Relaxed crystal structures

Lu2In3 (P4/m), relaxed in r2SCAN:
{"group": "P4/m", "cell": {"a": 7.37, "c": 4.498}, "sites": [["Lu", "4j", 0.3747, 0.1961, 0], ["In", "1a", 0, 0, 0], ["In", "1d", 0.5, 0.5, 0.5], ["In", "4k", 0.1024, 0.3155, 0.5]]}

La2In3 (P4/mbm), relaxed in r2SCAN:
{"group": "P4/mbm", "cell": {"a": 7.807, "c": 4.97}, "sites": [["La", "4h", 0.1701, 0.6701, 0.5], ["In", "2a", 0, 0, 0], ["In", "4g", 0.3683, 0.8683, 0]]}

Ca2In3 (P4/mbm), relaxed in r2SCAN:
{"group": "P4/mbm", "cell": {"a": 7.661, "c": 4.921}, "sites": [["Ca", "4h", 0.1703, 0.6703, 0.5], ["In", "2a", 0, 0, 0], ["In", "4g", 0.3666, 0.8666, 0]]}

Ti2In3 (P4/m), relaxed in r2SCAN:
{"group": "P4/m", "cell": {"a": 6.764, "c": 4.314}, "sites": [["Ti", "4j", 0.382, 0.2006, 0], ["In", "1a", 0, 0, 0], ["In", "1d", 0.5, 0.5, 0.5], ["In", "4k", 0.1061, 0.3159, 0.5]]}

Mg2In3 (P4/m), relaxed in r2SCAN:
{"group": "P4/m", "cell": {"a": 7.286, "c": 4.406}, "sites": [["Mg", "4j", 0.3946, 0.1999, 0], ["In", "1a", 0, 0, 0], ["In", "1d", 0.5, 0.5, 0.5], ["In", "4k", 0.1043, 0.3075, 0.5]]}

Na2In3 (P4/m), relaxed in r2SCAN:
{"group": "P4/m", "cell": {"a": 7.281, "c": 4.843}, "sites": [["Na", "4j", 0.3955, 0.2, 0], ["In", "1a", 0, 0, 0], ["In", "1d", 0.5, 0.5, 0.5], ["In", "4k", 0.0998, 0.2951, 0.5]]}

Li2In3 (I4/mmm), relaxed in r2SCAN:
{"group": "I4/mmm", "cell": {"a": 3.103, "c": 22.125}, "sites": [["Li", "4e", 0.5, 0.5, 0.0954], ["In", "2a", 0, 0, 0], ["In", "4e", 0, 0, 0.193]]}

Li2In3 (P4/m), relaxed in PBEsol:
{"group": "P4/m", "cell": {"a": 6.954, "c": 4.273}, "sites": [["Li", "4j", 0.3898, 0.2006, 0], ["In", "1a", 0, 0, 0], ["In", "1d", 0.5, 0.5, 0.5], ["In", "4k", 0.1059, 0.3099, 0.5]]}
